Relaxed surfaces of SrRu2O6 (P-31m)

Miller indices refer to the conventional cell with roughly a = 5.2 Å, c = 5.2 Å. A slab's termination, or an adsorbate's site, needn't be the most stable one. Unless it was free, the lattice is the bulk crystal's, which may come from another functional.

A (10-11) slab (48 O, 16 Ru and 8 Sr atoms), relaxed in r2SCAN:
72
Lattice="5.2157 0 0 0 13.8586 0 0 0 27.8764" pbc="T T F"
O 0.02 5.516 7.546
O 2.376 12.484 7.609
O 3.829 2.937 7.804
O 1.1 9.888 7.808
O 1.146 2.438 8.312
O 3.636 9.407 8.292
Ru 0.115 4.019 8.391
Ru 2.595 10.977 8.423
Sr 0.056 0.071 8.797
Sr 2.496 7.024 8.783
O 1.908 4.669 9.161
O 4.4 11.632 9.151
Ru 2.744 2.984 9.335
Ru 0.013 9.938 9.329
O 3.257 1.119 9.797
O 0.542 8.074 9.777
O 4.383 3.91 9.986
O 1.664 10.835 10.017
O 3.459 7 11.05
O 0.922 0.049 11.077
O 1.948 2.72 11.13
O 4.468 9.66 11.132
Ru 2.561 0.972 11.606
Ru 5.097 7.913 11.596
O 0.869 6.259 11.957
O 3.538 13.177 11.999
Sr 0.056 3.904 12.351
Sr 2.644 10.832 12.38
O 4.164 1.638 12.48
O 1.488 8.571 12.47
Ru 2.497 6.924 12.752
Ru 5.166 13.855 12.78
O 3.204 5.174 13.234
O 1.55 0.985 13.269
O 4.096 7.908 13.262
O 0.658 12.112 13.268
O 1.057 4.04 14.608
O 1.95 6.772 14.609
O 3.728 10.976 14.615
O 4.619 13.71 14.643
Ru 2.658 5.028 15.097
Ru 0.111 11.96 15.124
O 3.659 3.387 15.397
O 1.12 10.313 15.406
Sr 2.552 1.122 15.526
Sr 5.18 8.051 15.497
O 4.285 5.707 15.877
O 1.739 12.625 15.919
Ru 0.047 4.054 16.27
Ru 2.727 10.971 16.281
O 0.66 2.306 16.746
O 3.355 9.224 16.744
O 1.686 4.976 16.8
O 4.365 11.884 16.827
O 3.44 1.115 17.89
O 0.944 8.048 17.859
O 4.567 3.906 18.08
O 2.066 10.809 18.099
Ru 5.079 2.042 18.541
Ru 2.595 8.946 18.547
O 0.7 0.356 18.715
O 3.423 7.251 18.725
Sr 2.552 4.954 19.08
Sr 0.112 11.86 19.093
Ru 2.493 1.006 19.486
Ru 0.013 7.907 19.454
O 1.462 2.587 19.565
O 4.187 9.477 19.584
O 3.995 2.088 20.072
O 1.508 8.995 20.069
O 0.232 6.4 20.267
O 2.588 13.368 20.33

A (11-22) slab (72 O, 24 Ru and 12 Sr atoms), relaxed in r2SCAN:
108
Lattice="9.0339 0 0 0 14.8076 0 0 0 25.24" pbc="T T F"
O 0.106 3.042 7.289
O 8.928 10.445 7.289
O 6.898 5.364 7.473
O 2.136 12.768 7.473
O 6.479 2.393 7.874
O 2.793 4.867 7.873
O 2.555 9.797 7.874
O 6.241 12.271 7.873
O 2.475 1.945 8.048
O 6.559 9.349 8.048
Ru 7.685 3.955 8.096
Sr 8.675 7.361 8.123
Ru 1.349 11.359 8.096
Sr 0.359 14.765 8.123
Ru 1.584 3.722 8.293
Ru 7.45 11.125 8.293
O 0.183 5.07 8.746
O 8.851 12.474 8.746
O 4.662 0.604 9.452
O 4.372 8.008 9.452
Ru 6.104 1.892 9.643
Ru 2.93 9.296 9.643
O 7.557 0.579 9.695
O 1.477 7.983 9.695
Ru 3.091 1.706 9.823
O 7.23 3.529 9.846
Ru 5.943 9.11 9.823
O 1.804 10.933 9.846
O 1.863 0.195 9.914
O 4.519 3.009 9.933
Sr 4.546 5.534 9.873
O 7.171 7.599 9.914
O 4.515 10.413 9.933
Sr 4.488 12.938 9.873
O 1.718 3.146 10.055
O 7.316 10.55 10.055
O 2.739 6.087 11.514
O 8.98 6.271 11.51
O 6.295 13.491 11.514
O 0.054 13.675 11.51
Ru 7.625 0.132 11.605
O 6.34 1.574 11.601
Ru 1.409 7.536 11.605
O 2.694 8.978 11.601
Sr 8.868 3.784 11.742
O 6.217 5.839 11.739
Sr 0.166 11.188 11.742
O 2.817 13.242 11.739
O 2.999 1.304 11.765
Ru 7.42 7.367 11.829
O 6.035 8.708 11.765
Ru 1.613 14.77 11.829
O 0.142 1.243 11.998
O 8.892 8.647 11.998
O 4.375 4.379 13.242
O 4.659 11.782 13.242
Ru 2.904 5.659 13.411
Ru 6.13 13.063 13.411
Sr 4.682 1.837 13.498
O 1.518 4.318 13.475
O 1.7 7.187 13.501
Sr 4.351 9.241 13.498
O 7.516 11.722 13.475
O 7.333 14.591 13.501
O 7.211 4.048 13.639
Ru 5.926 5.49 13.635
O 1.823 11.452 13.639
Ru 3.108 12.893 13.635
O 4.463 6.754 13.73
O 7.256 6.938 13.726
O 4.571 14.158 13.73
O 1.778 14.342 13.726
O 2.799 2.475 15.185
O 6.235 9.879 15.185
O 9.032 2.613 15.307
O 2.654 5.426 15.326
O 0.002 10.017 15.307
O 6.38 12.83 15.326
Sr 9.005 0.088 15.367
O 6.32 2.092 15.394
Ru 1.426 3.916 15.417
Sr 0.029 7.492 15.367
O 2.713 9.496 15.394
Ru 7.608 11.32 15.417
O 5.994 5.042 15.545
O 3.04 12.446 15.545
Ru 7.447 3.73 15.597
Ru 1.587 11.134 15.597
O 8.889 5.018 15.788
O 0.145 12.422 15.788
O 4.334 0.552 16.494
O 4.7 7.956 16.494
Ru 2.933 1.9 16.947
Ru 6.1 9.304 16.947
Ru 5.866 1.667 17.144
Sr 4.158 5.664 17.117
Ru 3.168 9.071 17.144
Sr 4.876 13.068 17.117
O 2.042 3.676 17.192
O 6.992 11.08 17.192
O 1.724 0.754 17.367
O 7.072 3.229 17.366
O 7.31 8.158 17.367
O 1.962 10.633 17.366
O 6.653 0.257 17.767
O 2.381 7.661 17.767
O 4.411 2.58 17.951
O 4.623 9.984 17.951

A (10-12) slab (60 O, 20 Ru and 10 Sr atoms), relaxed in r2SCAN:
90
Lattice="5.2157 0 0 0 20.902 0 0 0 26.3025" pbc="T T F"
O 2.088 1.616 7.664
O 3.027 8.937 7.71
O 2.087 12.067 7.664
O 3.027 19.388 7.71
Ru 2.961 0.259 8.327
Ru 2.961 10.71 8.327
O 0.938 7.159 8.501
O 0.938 17.61 8.502
Sr 2.536 3.932 8.735
Sr 2.536 14.383 8.735
O 4.551 0.696 8.844
O 4.551 11.147 8.844
O 3.514 6.209 8.963
O 3.514 16.66 8.964
Ru 2.526 7.886 9.265
Ru 2.526 18.337 9.265
O 2.037 9.743 9.68
O 2.038 20.194 9.68
O 0.509 4.631 9.798
O 0.509 15.082 9.798
Ru 5.15 6.551 9.988
Ru 5.15 17.002 9.988
O 4.187 8.163 10.322
O 4.187 18.614 10.322
O 3.522 3.168 10.749
O 3.522 13.619 10.749
O 1.557 7.188 10.849
O 1.557 17.639 10.85
Sr 0.04 10.306 11.06
Sr 0.04 20.757 11.06
O 0.938 2.24 11.329
O 0.938 12.691 11.329
Ru 5.151 3.925 11.529
Ru 5.151 14.376 11.529
O 4.5 5.719 11.668
O 4.5 16.17 11.668
O 3.243 0.785 12.267
Ru 2.543 2.603 12.34
O 3.243 11.236 12.267
Ru 2.543 13.054 12.34
O 1.555 4.273 12.549
O 1.555 14.724 12.549
O 4.16 3.366 13.097
O 4.16 13.817 13.097
Sr 2.608 6.547 13.151
O 1.055 9.727 13.205
Sr 2.608 16.998 13.151
O 1.055 20.178 13.205
O 3.66 8.82 13.754
O 3.66 19.271 13.754
Ru 2.672 0.039 13.962
O 1.973 1.857 14.035
Ru 2.672 10.49 13.962
O 1.972 12.308 14.035
O 0.716 7.375 14.635
O 0.716 17.825 14.635
Ru 0.065 9.168 14.774
Ru 0.065 19.619 14.774
O 4.278 0.402 14.974
O 4.278 10.854 14.974
Sr 5.176 2.787 15.242
Sr 5.176 13.238 15.242
O 3.658 5.905 15.453
O 3.658 16.356 15.453
O 1.694 9.925 15.553
O 1.694 20.376 15.553
O 1.029 4.93 15.981
O 1.029 15.381 15.981
Ru 0.066 6.542 16.315
Ru 0.066 16.993 16.314
O 4.707 8.462 16.504
O 4.707 18.913 16.504
O 3.178 3.35 16.622
O 3.178 13.801 16.622
Ru 2.689 5.207 17.038
Ru 2.689 15.658 17.038
O 1.701 6.884 17.339
O 1.701 17.335 17.339
O 0.665 1.946 17.459
O 0.665 12.397 17.459
Sr 2.68 9.161 17.567
Sr 2.68 19.612 17.567
O 4.278 5.934 17.801
O 4.278 16.385 17.801
Ru 2.255 2.383 17.976
Ru 2.255 12.834 17.976
O 3.128 1.026 18.638
O 2.189 4.156 18.593
O 3.128 11.477 18.639
O 2.189 14.608 18.592

A (0001) slab (24 O, 8 Ru and 4 Sr atoms), relaxed in r2SCAN:
36
Lattice="5.2157 0 0 0 9.0339 0 0 0 25.9094" pbc="T T F"
Sr 5.202 9.032 8.198
O 3.107 0.003 9.145
O 1.005 1.767 9.226
O 3.636 2.737 9.25
O 3.643 6.302 9.24
O 1.012 7.264 9.22
O 0.594 4.514 9.305
Ru 2.608 1.53 10.326
Ru 5.202 3.034 10.302
Ru 5.206 6 10.297
Ru 2.613 7.504 10.321
O 4.237 1.661 11.344
O 4.243 7.375 11.337
O 1.926 9.032 11.319
O 1.631 2.808 11.372
O 4.566 4.52 11.383
O 1.637 6.223 11.364
Sr 2.581 4.517 12.939
Sr 0.027 0 12.97
O 0.976 1.709 14.537
O 0.97 7.327 14.545
O 3.258 9.031 14.527
O 3.587 2.856 14.565
O 0.682 4.519 14.59
O 3.581 6.176 14.573
Ru 2.622 1.483 15.607
Ru 0 2.987 15.584
Ru 5.211 6.047 15.589
Ru 2.617 7.551 15.613
O 2.014 0.003 16.604
O 4.187 1.78 16.66
O 1.603 2.75 16.683
O 1.596 6.287 16.69
O 4.18 7.249 16.669
O 4.717 4.514 16.764
Sr 2.621 4.519 17.711
